Relaxed crystal structures

ScPO4 (Cmcm), no spin, relaxed in r2SCAN:
{"group": "Cmcm", "cell": {"a": 5.294, "b": 8.002, "c": 6.677}, "sites": [["Sc", "4a", 0, 0, 0], ["P", "4c", 0, 0.3526, 0.25], ["O", "8f", 0, 0.2486, 0.0604], ["O", "8g", 0.241, 0.466, 0.25]]}

BaNb2O3(PO4)2 (R32), relaxed in r2SCAN:
{"group": "R32", "cell": {"a": 5.09, "c": 29.534}, "sites": [["Ba", "3a", 0, 0, 0], ["Nb", "6c", 0, 0, 0.1311], ["P", "6c", 0, 0, 0.4019], ["O", "6c", 0, 0, 0.3508], ["O", "9e", 0.6143, 0, 0.5], ["O", "18f", 0.6529, 0.7535, 0.0863]]}

HfSn(PO4)2 (C2/c), relaxed in r2SCAN:
{"group": "C2/c", "cell": {"a": 17.005, "b": 5.357, "c": 8.909, "beta": 115.69}, "sites": [["Sn", "4e", 0, 0.4115, 0.25], ["Hf", "4d", 0.25, 0.25, 0.5], ["P", "8f", 0.1402, 0.2385, 0.7569], ["O", "8f", 0.1989, 0.2431, 0.6676], ["O", "8f", 0.0445, 0.2907, 0.6377], ["O", "8f", 0.1657, 0.4543, 0.8871], ["O", "8f", 0.1522, -0.0107, 0.848]]}

ThSn(PO4)2 (P-1), relaxed in r2SCAN:
{"group": "P-1", "cell": {"a": 6.799, "b": 7.131, "c": 6.534, "alpha": 89.42, "beta": 101.42, "gamma": 87.21}, "sites": [["Th", "2i", 0.272, 0.1747, 0.1148], ["Sn", "2i", 0.1875, 0.6809, 0.43], ["P", "2i", 0.2991, 0.1403, 0.6094], ["P", "2i", 0.2085, 0.6766, 0.9142], ["O", "2i", 0.2172, -0.0123, 0.4531], ["O", "2i", 0.3805, 0.278, 0.4699], ["O", "2i", 0.4585, 0.0679, 0.7981], ["O", "2i", 0.1354, 0.2271, 0.7189], ["O", "2i", 0.2182, 0.4958, 0.0443], ["O", "2i", 0.1432, 0.8466, 0.038], ["O", "2i", 0.0354, 0.6762, 0.7191], ["O", "2i", 0.4062, 0.7003, 0.844]]}

ThSn(PO4)2 (P21), no spin, relaxed in r2SCAN:
{"group": "P2_1", "cell": {"a": 6.761, "b": 7.152, "c": 6.596, "beta": 100.88}, "sites": [["Th", "2a", 0.0442, 0.1603, 0.8371], ["Sn", "2a", 0.4572, 0.8182, 0.6334], ["P", "2a", 0.034, 0.1637, 0.3472], ["P", "2a", 0.4384, 0.866, 0.1122], ["O", "2a", 0.0034, 0.004, 0.1856], ["O", "2a", 0.078, 0.3344, 0.2191], ["O", "2a", 0.1993, 0.123, 0.5354], ["O", "2a", 0.8523, 0.194, 0.4556], ["O", "2a", 0.463, 1.0361, 0.2516], ["O", "2a", 0.3143, 0.7131, 0.1968], ["O", "2a", 0.3142, 0.9188, 0.8956], ["O", "2a", 0.6435, 0.7969, 0.0772]]}

ThGe(PO4)2 (P-1), relaxed in r2SCAN:
{"group": "P-1", "cell": {"a": 6.837, "b": 7.033, "c": 6.535, "alpha": 88.47, "beta": 102.06, "gamma": 88.51}, "sites": [["Th", "2i", 0.274, 0.1684, 0.1046], ["Ge", "2i", 0.1561, 0.6945, 0.4287], ["P", "2i", 0.2924, 0.1352, 0.5983], ["P", "2i", 0.2113, 0.6688, 0.9055], ["O", "2i", 0.2105, -0.0254, 0.4483], ["O", "2i", 0.3702, 0.2739, 0.455], ["O", "2i", 0.449, 0.0679, 0.7927], ["O", "2i", 0.1262, 0.2201, 0.7031], ["O", "2i", 0.2023, 0.4839, 0.0294], ["O", "2i", 0.131, 0.8412, 0.0127], ["O", "2i", 0.0601, 0.6674, 0.6903], ["O", "2i", 0.4205, 0.6947, 0.8693]]}

ThGe(PO4)2 (P-1), no spin, relaxed in r2SCAN:
{"group": "P-1", "cell": {"a": 5.859, "b": 10.824, "c": 6.287, "alpha": 90.81, "beta": 127.76, "gamma": 88.49}, "sites": [["Th", "2i", 0.2397, 0.1403, -0.0028], ["P", "2i", 0.2485, 0.1093, 0.5009], ["O", "2i", 0.0675, 0.0292, 0.2415], ["O", "2i", 0.4369, 0.1821, 0.458], ["O", "2i", 0.4325, 0.0295, 0.7616], ["O", "2i", 0.0547, 0.1851, 0.5423], ["Ge", "2i", 0.2579, 0.5819, 0.5371], ["P", "2i", 0.2633, 0.6288, -0.0034], ["O", "2i", 0.0869, 0.5508, 0.729], ["O", "2i", 0.4655, 0.7036, 0.9722], ["O", "2i", 0.4342, 0.5396, 0.2388], ["O", "2i", 0.0608, 0.7081, 0.0176]]}

ThGe(PO4)2 (Pc), no spin, relaxed in r2SCAN:
{"group": "Pc", "cell": {"a": 6.233, "b": 7.116, "c": 9.11, "beta": 129.71}, "sites": [["Th", "2a", 0, 0.2437, 0], ["Ge", "2a", 0.2583, 0.2288, 0.5236], ["P", "2a", 0.4764, 0.2055, 0.9772], ["P", "2a", 0.742, 0.2633, 0.4915], ["O", "2a", 0.3126, 0.0412, 0.9818], ["O", "2a", 0.3148, 0.3761, 0.9594], ["O", "2a", 0.4383, 0.2458, 0.309], ["O", "2a", 0.4788, 0.1879, 0.8069], ["O", "2a", 0.7495, 0.2463, 0.6637], ["O", "2a", 0.7877, 0.2065, 0.1461], ["O", "2a", 0.8704, 0.4501, 0.4961], ["O", "2a", 0.9272, 0.1037, 0.5048]]}

ThGe(PO4)2 (Pc), no spin, relaxed in r2SCAN:
{"group": "Pn", "cell": {"a": 6.877, "b": 6.949, "c": 6.538, "beta": 103.72}, "sites": [["Th", "2a", 0.2815, 0.8944, 0.1007], ["Ge", "2a", 0.6454, 0.5803, 0.9083], ["P", "2a", 0.3107, 0.9093, 0.616], ["P", "2a", 0.7147, 0.5962, 0.3921], ["O", "2a", 0.2553, 0.7645, 0.4352], ["O", "2a", 0.4159, 0.0732, 0.5268], ["O", "2a", 0.4556, 0.8322, 0.8203], ["O", "2a", 0.1281, 0.9652, 0.7018], ["O", "2a", 0.7323, 0.7708, 0.538], ["O", "2a", 0.6577, 0.413, 0.494], ["O", "2a", 0.5537, 0.6398, 0.1845], ["O", "2a", 0.9073, 0.5634, 0.3163]]}

SrNb2O3(PO4)2 (R32), relaxed in r2SCAN:
{"group": "R32", "cell": {"a": 5.074, "c": 28.152}, "sites": [["Sr", "3a", 0, 0, 0], ["Nb", "6c", 0, 0, 0.1295], ["P", "6c", 0, 0, 0.396], ["O", "6c", 0, 0, 0.3427], ["O", "9e", 0.6174, 0, 0.5], ["O", "18f", 0.6551, 0.7603, 0.0817]]}

SrNb2O3(PO4)2 (C2), no spin, relaxed in r2SCAN:
{"group": "C2", "cell": {"a": 8.86, "b": 5.114, "c": 9.812, "beta": 107}, "sites": [["Sr", "2a", 0, 0, 0], ["Nb", "4c", 0.1264, 0.9634, 0.3882], ["P", "4c", 0.1082, 0.4706, 0.8106], ["O", "2b", 0, 0.8358, 0.5], ["O", "4c", 0.0128, 0.6971, 0.2302], ["O", "4c", 0.0308, 0.2171, 0.7352], ["O", "4c", 0.1605, 0.4273, 0.9689], ["O", "4c", 0.2041, 0.2434, 0.5159], ["O", "4c", 0.2486, 0.0402, 0.2433]]}

WP (P-6m2), relaxed in PBEsol:
{"group": "P-6m2", "cell": {"a": 3.211, "c": 3.193}, "sites": [["W", "1a", 0, 0, 0], ["P", "1d", "1/3", "2/3", 0.5]]}

SrNb2O3(PO4)2 (R-3c), relaxed in r2SCAN:
{"group": "R-3c", "cell": {"a": 5.074, "c": 56.311}, "sites": [["Sr", "6b", 0, 0, 0], ["Nb", "12c", 0, 0, 0.0647], ["P", "12c", 0, 0, 0.302], ["O", "12c", 0, 0, 0.3287], ["O", "18e", 0.6174, 0, 0.25], ["O", "36f", 0.3448, 0.2398, 0.0408]]}

SrNb2O3(PO4)2 (Cm), relaxed in r2SCAN:
{"group": "Cm", "cell": {"a": 8.938, "b": 5.273, "c": 9.817, "beta": 106.83}, "sites": [["Sr", "2a", 0, 0, 0], ["Nb", "2a", 0.1087, 0, 0.3903], ["Nb", "2a", 0.8469, 0, 0.6125], ["P", "2a", 0.39, 0, 0.1999], ["P", "2a", 0.5826, 0, 0.8058], ["O", "2a", 0.9283, 0, 0.4574], ["O", "4b", 0.1986, 0.2504, 0.5238], ["O", "2a", 0.2857, 0, 0.3023], ["O", "4b", 0.9969, 0.2617, 0.232], ["O", "2a", 0.7491, 0, 0.7873], ["O", "4b", 0.996, 0.2603, 0.7304], ["O", "2a", 0.2896, 0, 0.0479], ["O", "2a", 0.5866, 0, 0.9598]]}

BaNb2O3(PO4)2 (R-3c), relaxed in r2SCAN:
{"group": "R-3c", "cell": {"a": 5.09, "c": 59.061}, "sites": [["Ba", "6b", 0, 0, 0], ["Nb", "12c", 0, 0, 0.0656], ["P", "12c", 0, 0, 0.2991], ["O", "12c", 0, 0, 0.3246], ["O", "18e", 0.6143, 0, 0.25], ["O", "36f", 0.3472, 0.2465, 0.0431]]}

BaNb2O3(PO4)2 (Cm), relaxed in r2SCAN:
{"group": "Cm", "cell": {"a": 9.017, "b": 5.295, "c": 10.216, "beta": 106.32}, "sites": [["Ba", "2a", 0, 0, 0], ["Nb", "2a", 0.121, 0, 0.3933], ["Nb", "2a", 0.8569, 0, 0.608], ["P", "2a", 0.4044, 0, 0.2109], ["P", "2a", 0.5894, 0, 0.792], ["O", "2a", 0.9462, 0, 0.4631], ["O", "4b", 0.2141, 0.2499, 0.5196], ["O", "2a", 0.2917, 0, 0.3012], ["O", "4b", 0.0094, 0.2631, 0.2459], ["O", "2a", 0.7517, 0, 0.7685], ["O", "4b", 1.0019, 0.2614, 0.7229], ["O", "2a", 0.3167, 0, 0.0617], ["O", "2a", 0.603, 0, 0.9424]]}
